Relaxed crystal structures

Ti2N2F (I4/mmm), relaxed in r2SCAN:
{"group": "I4/mmm", "cell": {"a": 2.919, "c": 12.325}, "sites": [["Ti", "4e", 0, 0, 0.1605], ["N", "4e", 0, 0, 0.3306], ["F", "2a", 0, 0, 0]]}

Ti3Ru4Si (R-3m), relaxed in r2SCAN:
{"group": "R-3m", "cell": {"a": 4.271, "c": 21.05}, "sites": [["Ti", "3a", 0, 0, 0], ["Ti", "6c", 0, 0, 0.247], ["Ru", "6c", 0, 0, 0.1251], ["Ru", "6c", 0, 0, 0.3756], ["Si", "3b", 0, 0, 0.5]]}

Ti3Ru4Si (P4/mmm), relaxed in r2SCAN:
{"group": "P4/mmm", "cell": {"a": 4.278, "c": 6.05}, "sites": [["Si", "1a", 0, 0, 0], ["Ti", "1b", 0, 0, 0.5], ["Ti", "1c", 0.5, 0.5, 0], ["Ti", "1d", 0.5, 0.5, 0.5], ["Ru", "4i", 0, 0.5, 0.247]]}

Ti3AsN (Cmcm), relaxed in r2SCAN:
{"group": "Cmcm", "cell": {"a": 3.245, "b": 10.31, "c": 7.915}, "sites": [["Ti", "4c", 0, 0.0531, 0.25], ["Ti", "8f", 0, 0.3705, 0.0518], ["As", "4c", 0, 0.7449, 0.25], ["N", "4a", 0, 0, 0]]}
